Relaxed structures from a DFT study of one In atom on free-standing pristine monolayer GaSe

They can include metastable forms and reference structures, such as a clean host or a free molecule. Learned potentials proposed many of the starting structures, and made any amorphous part.

A slab (Ga32InSe32, net moment 1 μB), relaxed in r2SCAN+rVV10:
65
Lattice="15.0029 0 0 -7.5014 12.9929 0 0 0 19" pbc="T T F"
Se 1.872 1.081 6.02
Se 5.633 1.074 5.987
Se 9.361 1.072 5.983
Se 13.121 1.082 6.017
Se -0.002 4.33 6.017
Se 3.746 4.342 5.988
Se 7.499 4.331 6.002
Se 11.253 4.344 5.984
Se -1.879 7.578 6.007
Se 1.874 7.578 6.008
Se 5.607 7.572 5.982
Se 9.39 7.573 5.982
Se -3.753 10.827 6.017
Se -0.002 10.827 6.008
Se 3.749 10.827 6.019
Se 7.498 10.822 6.013
Ga -0.006 2.163 7.161
Ga 3.766 2.174 7.16
Ga 7.5 2.159 7.151
Ga 11.227 2.177 7.158
Ga -1.887 5.414 7.163
Ga 1.881 5.415 7.163
Ga 5.619 5.417 7.152
Ga 9.381 5.417 7.15
Ga 7.498 8.634 7.158
Ga -3.756 8.653 7.162
Ga -0.003 8.66 7.171
Ga 3.751 8.653 7.162
Ga -5.634 11.906 7.161
Ga -1.872 11.916 7.162
Ga 1.867 11.916 7.162
Ga 5.628 11.909 7.163
Ga -0.005 2.179 9.592
Ga 3.779 2.183 9.607
Ga 7.502 2.165 9.583
Ga 11.228 2.182 9.606
Ga -1.89 5.418 9.596
Ga 1.886 5.417 9.596
Ga 5.625 5.417 9.583
Ga 9.376 5.415 9.582
Ga -3.756 8.648 9.595
Ga 3.754 8.648 9.595
Ga 7.503 8.639 9.606
Ga -0.001 8.662 9.606
Ga -5.62 11.9 9.594
Ga -1.869 11.919 9.595
Ga 1.865 11.92 9.595
Ga 5.617 11.904 9.597
Se 7.5 4.332 10.741
Se 1.848 1.068 10.771
Se 5.644 1.084 10.761
Se 9.359 1.085 10.761
Se 13.158 1.064 10.784
Se -0.002 4.334 10.755
Se 3.76 4.348 10.761
Se 11.239 4.348 10.761
Se -1.883 7.576 10.762
Se 1.882 7.575 10.762
Se 5.619 7.565 10.76
Se 9.383 7.563 10.76
Se -3.75 10.825 10.753
Se -0.002 10.836 10.761
Se 3.746 10.825 10.752
Se 7.5 10.868 10.791
In 0.021 0.031 13.018

A slab (Ga32InSe32, net moment 1 μB), relaxed in r2SCAN+rVV10:
65
Lattice="15.0029 0 0 -7.5014 12.9929 0 0 0 19" pbc="T T F"
Se 5.631 1.103 6.036
Se 9.368 1.103 6.036
Se 3.74 4.342 6.033
Se 11.26 4.342 6.033
Se -0.002 4.354 6.025
Se 7.5 4.359 6.031
Se -1.873 7.601 6.041
Se 1.87 7.602 6.04
Se 5.572 7.585 5.964
Se 9.427 7.585 5.965
Se 7.5 10.797 6.028
Se -0.002 10.851 6.049
Se 1.868 1.073 6.068
Se 13.131 1.073 6.068
Se -3.754 10.853 6.063
Se 3.751 10.853 6.064
Ga -0.002 2.193 7.173
Ga 3.751 2.18 7.191
Ga 7.5 2.198 7.192
Ga 11.248 2.18 7.192
Ga -1.875 5.435 7.19
Ga 1.872 5.435 7.19
Ga 5.617 5.456 7.17
Ga 9.382 5.456 7.17
Ga 7.499 8.582 7.172
Ga -3.759 8.671 7.189
Ga -0.002 8.68 7.204
Ga 3.756 8.67 7.189
Ga -5.662 11.883 7.212
Ga -1.874 11.938 7.205
Ga 1.87 11.938 7.205
Ga 5.659 11.883 7.212
Ga -0.002 2.237 9.598
Ga 3.798 2.243 9.627
Ga 7.5 2.207 9.625
Ga 11.202 2.243 9.627
Ga -1.88 5.451 9.624
Ga 1.878 5.451 9.624
Ga 5.64 5.486 9.602
Ga 9.359 5.486 9.601
Ga -3.766 8.676 9.624
Ga -0.001 8.695 9.636
Ga 3.763 8.675 9.624
Ga 7.5 8.745 9.62
Ga -5.65 11.906 9.648
Ga -1.875 11.948 9.635
Ga 1.872 11.948 9.635
Ga 5.647 11.907 9.648
Se 1.877 1.128 10.753
Se 5.633 1.12 10.799
Se 9.367 1.12 10.799
Se 13.123 1.128 10.754
Se -0.002 4.365 10.797
Se 3.768 4.392 10.778
Se 7.5 4.377 10.764
Se 11.231 4.392 10.778
Se -1.881 7.607 10.788
Se 1.877 7.607 10.788
Se 5.632 7.615 10.79
Se 9.367 7.615 10.79
Se -3.753 10.851 10.785
Se -0.002 10.866 10.798
Se 3.75 10.851 10.785
Se 7.5 10.986 10.963
In 0.002 0.37 13.036

A slab (Ga32InSe32, net moment 1 μB), relaxed in r2SCAN+rVV10:
65
Lattice="15.0029 0 0 -7.5014 12.9929 0 0 0 19" pbc="T T F"
Se 5.652 1.132 6.027
Se 9.398 1.069 5.964
Se 13.122 1.103 6.033
Se -0.022 4.361 6.036
Se 7.471 4.407 5.964
Se 11.227 4.351 6.031
Se -1.89 7.597 6.036
Se 1.854 7.601 6.049
Se 5.604 7.604 6.041
Se 9.362 7.616 6.033
Se 3.732 10.846 6.041
Se 7.48 10.849 6.025
Se 1.885 1.117 6.067
Se 3.729 4.349 6.064
Se -3.746 10.87 6.068
Se -0.024 10.851 6.063
Ga -0.014 2.194 7.191
Ga 3.791 2.182 7.213
Ga 7.571 2.24 7.173
Ga 11.218 2.172 7.17
Ga -1.904 5.432 7.192
Ga 1.85 5.436 7.205
Ga 5.622 5.436 7.189
Ga 9.336 5.432 7.17
Ga -3.763 8.687 7.191
Ga -0.023 8.68 7.205
Ga 3.735 8.686 7.204
Ga 7.482 8.685 7.19
Ga -5.65 11.931 7.173
Ga 1.864 11.946 7.189
Ga 5.608 11.932 7.19
Ga -1.87 11.988 7.213
Ga -0.092 2.202 9.627
Ga 3.763 2.18 9.648
Ga 7.428 2.159 9.62
Ga 11.178 2.176 9.601
Ga -1.913 5.427 9.625
Ga 1.84 5.43 9.635
Ga 5.619 5.428 9.624
Ga 9.319 5.397 9.602
Ga -3.796 8.616 9.627
Ga -0.034 8.675 9.635
Ga 3.72 8.679 9.636
Ga 7.469 8.674 9.624
Ga -5.69 11.909 9.597
Ga 1.853 11.949 9.624
Ga 5.589 11.929 9.623
Ga -1.887 11.964 9.648
Se 1.833 1.096 10.754
Se 9.339 1.105 10.79
Se 13.062 1.103 10.777
Se 7.472 4.34 10.792
Se 11.209 4.341 10.763
Se -0.039 4.354 10.799
Se 3.728 4.353 10.785
Se -1.906 7.587 10.799
Se 1.839 7.593 10.798
Se 5.602 7.596 10.788
Se 9.332 7.566 10.778
Se -3.791 10.836 10.753
Se -0.023 10.849 10.785
Se 7.469 10.845 10.795
Se 3.722 10.851 10.787
Se 5.487 1.036 10.963
In -4.067 12.845 13.036

A slab (Ga32InSe32, net moment 1 μB), relaxed in r2SCAN+rVV10:
65
Lattice="15.0029 0 0 -7.5014 12.9929 0 0 0 19" pbc="T T F"
Se 1.879 1.164 6.213
Se 13.121 1.164 6.213
Se 5.626 1.098 6.307
Se 9.373 1.099 6.307
Se -0.002 4.38 6.343
Se 3.77 4.4 6.302
Se 7.5 4.369 6.314
Se 11.23 4.4 6.302
Se -3.727 10.806 6.257
Se -0.001 10.835 6.308
Se 3.723 10.806 6.257
Se -1.9 7.608 6.353
Se 1.897 7.608 6.352
Se 7.5 10.835 6.628
Se 5.741 7.684 6.654
Se 9.259 7.684 6.654
Ga -0.002 2.182 7.43
Ga 3.746 2.215 7.423
Ga 11.253 2.215 7.423
Ga -5.505 12.027 7.408
Ga 5.503 12.027 7.408
Ga 7.5 2.196 7.461
Ga -1.897 5.443 7.496
Ga 1.894 5.443 7.496
Ga 5.641 5.404 7.54
Ga 9.359 5.404 7.54
Ga -0.002 8.68 7.488
Ga -1.886 11.912 7.453
Ga 1.883 11.912 7.453
Ga -3.735 8.714 7.563
Ga 3.731 8.713 7.563
Ga 7.5 8.794 8.063
Ga -5.322 12.08 9.799
Ga 5.319 12.08 9.798
Ga -0.002 2.172 9.87
Ga 3.76 2.206 9.859
Ga 7.5 2.176 9.893
Ga 11.24 2.206 9.859
Ga -1.893 5.424 9.927
Ga 1.89 5.424 9.927
Ga -0.001 8.665 9.92
Ga -1.869 11.901 9.89
Ga 1.865 11.901 9.89
Ga 5.599 5.316 9.95
Ga 9.4 5.316 9.95
Ga -3.722 8.681 9.989
Ga 3.719 8.681 9.989
Ga 7.5 8.487 10.621
Se 5.615 1.087 11.019
Se 9.385 1.087 11.019
Se -0.002 4.327 11.039
In 7.5 11.327 10.961
Se 1.909 1.167 11.067
Se 13.091 1.167 11.067
Se 3.719 4.287 11.105
Se 7.5 4.29 11.125
Se 11.28 4.287 11.105
Se -1.844 7.58 11.109
Se 1.841 7.579 11.109
Se -0.002 10.84 11.062
Se -3.699 10.857 11.147
Se 3.696 10.857 11.147
Se 5.434 7.383 11.201
Se 9.566 7.383 11.201
Se 7.5 9.702 12.787

A slab (Ga32InSe32, net moment 1 μB), relaxed in r2SCAN+rVV10:
65
Lattice="15.0029 0 0 -7.5014 12.9929 0 0 0 19" pbc="T T F"
Se 7.577 10.739 6.948
Se 3.795 4.283 7.047
Se 11.306 4.375 7.04
Se -1.855 7.644 6.964
Se -0.065 10.738 6.979
Se 3.733 10.738 7.013
Se 1.896 1.044 7.071
Se 5.641 1.048 7.057
Se 9.353 0.973 7.095
Se 13.112 1.069 7.111
Se 0.042 4.311 7.072
Se 7.551 4.265 7.073
Se 1.892 7.538 7.056
Se 5.657 7.525 7.08
Se 9.389 7.532 7.069
Se -3.765 10.809 7.059
Ga 5.691 11.78 8.09
Ga 3.775 2.123 8.22
Ga 7.525 2.099 8.241
Ga 1.932 5.376 8.206
Ga 5.67 5.35 8.219
Ga 9.423 5.364 8.224
Ga -1.819 5.543 8.152
Ga -3.739 8.639 8.199
Ga 0.003 8.629 8.202
Ga 3.77 8.603 8.22
Ga 7.531 8.634 8.219
Ga 1.777 11.746 8.176
Ga -5.643 11.867 8.224
Ga -1.876 11.873 8.2
Ga 0.046 2.141 8.269
Ga 11.094 0.679 8.843
Ga 12.376 3.017 8.808
Ga -1.853 5.39 10.611
Ga 1.915 5.374 10.63
Ga -3.723 8.619 10.633
Ga -0.006 8.624 10.641
Ga 1.863 11.827 10.642
Ga -1.86 11.866 10.631
Ga 0.01 2.145 10.705
Ga 3.767 2.122 10.651
Ga 7.497 2.128 10.67
Ga 5.645 5.368 10.65
Ga 9.384 5.371 10.651
Ga 3.744 8.61 10.655
Ga 7.537 8.641 10.66
Ga -5.625 11.849 10.669
In 5.632 11.86 10.669
Ga 11.316 2.113 10.952
Se 1.913 1.03 11.818
Se 5.629 1.03 11.812
Se 0.024 4.334 11.783
Se 3.771 4.289 11.813
Se 7.516 4.293 11.823
Se 1.871 7.522 11.791
Se 5.644 7.542 11.79
Se 9.404 7.531 11.789
Se -1.864 7.552 11.812
Se -3.723 10.786 11.781
Se -0.029 10.771 11.817
Se 9.323 0.998 11.872
Se 11.264 4.382 11.879
Se 3.634 10.711 11.903
Se 7.635 10.709 11.949
Se 13.228 1.115 12.052

A slab (Ga32InSe32, net moment 1 μB), relaxed in r2SCAN+rVV10:
65
Lattice="15.0029 0 0 -7.5014 12.9929 0 0 0 19" pbc="T T F"
Se 13.138 1.172 6.933
Se 7.623 10.753 6.934
Se 11.251 4.354 7.022
Se 3.653 10.768 6.99
Se 5.614 1.055 7.093
Se 9.337 1.075 7.085
Se 0.014 4.321 7.08
Se 3.755 4.316 7.082
Se 7.496 4.328 7.063
Se -1.87 7.554 7.096
Se 1.858 7.553 7.067
Se 5.648 7.571 7.082
Se 9.389 7.566 7.116
Se -3.735 10.799 7.095
Se -0.041 10.791 7.053
Se 1.89 1.039 7.152
Ga 5.661 11.903 7.839
Ga 0 2.142 8.244
Ga 7.471 2.176 8.237
Ga 11.241 2.17 8.186
Ga -1.879 5.38 8.231
Ga 1.879 5.398 8.241
Ga 5.631 5.403 8.239
Ga 9.388 5.382 8.23
Ga -0.004 8.649 8.245
Ga 3.742 8.623 8.206
Ga 7.515 8.669 8.25
Ga 1.804 11.909 8.249
Ga 3.766 2.162 8.264
Ga -3.73 8.647 8.261
Ga -5.617 11.864 8.302
Ga -1.875 11.878 8.254
Ga 4.051 12.535 9.801
In 6.763 12.264 10.234
Ga 11.228 2.205 10.622
Ga 3.743 8.687 10.629
Ga 0.021 2.215 10.682
Ga 3.776 2.173 10.691
Ga 7.468 2.181 10.665
Ga -1.877 5.371 10.669
Ga 1.898 5.423 10.671
Ga 5.633 5.428 10.67
Ga 9.393 5.376 10.659
Ga -3.718 8.624 10.694
Ga -0.006 8.622 10.685
Ga 7.544 8.678 10.7
Ga 1.659 11.815 10.73
Ga -1.862 11.879 10.693
Ga -5.464 11.818 10.771
Se 3.721 10.865 11.697
Se 1.906 1.071 11.825
Se 5.632 1.064 11.843
Se 9.34 1.071 11.779
Se 13.112 1.146 11.828
Se 3.767 4.341 11.84
Se 7.499 4.337 11.832
Se 0.031 4.362 11.848
Se -1.861 7.516 11.841
Se 9.399 7.524 11.811
Se 1.899 7.582 11.822
Se 5.624 7.609 11.798
Se 11.248 4.328 11.858
Se -0.102 10.737 11.948
Se -3.63 10.756 11.927
Se 7.731 10.684 12.067

A slab (Ga32InSe32, net moment 1 μB), relaxed in r2SCAN+rVV10:
65
Lattice="15.0029 0 0 -7.5014 12.9929 0 0 0 19" pbc="T T F"
Se 7.732 10.683 6.932
Se -0.103 10.737 7.05
Se 11.247 4.328 7.14
Se -3.63 10.755 7.073
Se 1.905 1.071 7.176
Se 5.63 1.065 7.155
Se 9.337 1.071 7.218
Se 13.111 1.145 7.173
Se 3.767 4.342 7.158
Se 7.499 4.338 7.167
Se 0.031 4.362 7.151
Se -1.861 7.516 7.158
Se 9.398 7.524 7.188
Se 1.899 7.583 7.177
Se 5.623 7.61 7.203
Se 3.72 10.867 7.302
Ga -5.463 11.817 8.229
Ga 0.019 2.216 8.318
Ga 3.776 2.174 8.309
Ga 7.467 2.181 8.333
Ga -1.878 5.37 8.33
Ga 1.897 5.423 8.328
Ga 5.633 5.428 8.328
Ga 9.393 5.376 8.339
Ga -3.718 8.623 8.306
Ga -0.007 8.622 8.314
Ga 7.544 8.678 8.3
Ga 1.657 11.816 8.268
Ga -1.862 11.88 8.306
Ga 11.226 2.204 8.374
Ga 3.742 8.688 8.37
In 6.763 12.264 8.765
Ga 4.051 12.535 9.197
Ga 3.767 2.163 10.736
Ga -3.729 8.647 10.739
Ga -5.616 11.864 10.699
Ga -1.874 11.878 10.746
Ga 1.806 11.909 10.748
Ga 0 2.143 10.756
Ga 7.471 2.176 10.761
Ga 11.24 2.169 10.811
Ga -1.879 5.38 10.767
Ga 1.879 5.399 10.758
Ga 5.631 5.403 10.76
Ga 9.388 5.382 10.768
Ga -0.003 8.649 10.754
Ga 3.742 8.623 10.793
Ga 7.516 8.669 10.751
Ga 5.664 11.901 11.16
Se 1.89 1.039 11.848
Se 5.614 1.056 11.906
Se 9.337 1.074 11.912
Se 0.014 4.322 11.919
Se 3.756 4.316 11.918
Se 7.497 4.327 11.935
Se -1.87 7.554 11.903
Se 1.858 7.553 11.933
Se 5.648 7.571 11.917
Se 9.389 7.565 11.883
Se -3.734 10.799 11.905
Se -0.039 10.791 11.946
Se 11.251 4.353 11.975
Se 3.654 10.768 12.008
Se 13.138 1.171 12.064
Se 7.625 10.753 12.068
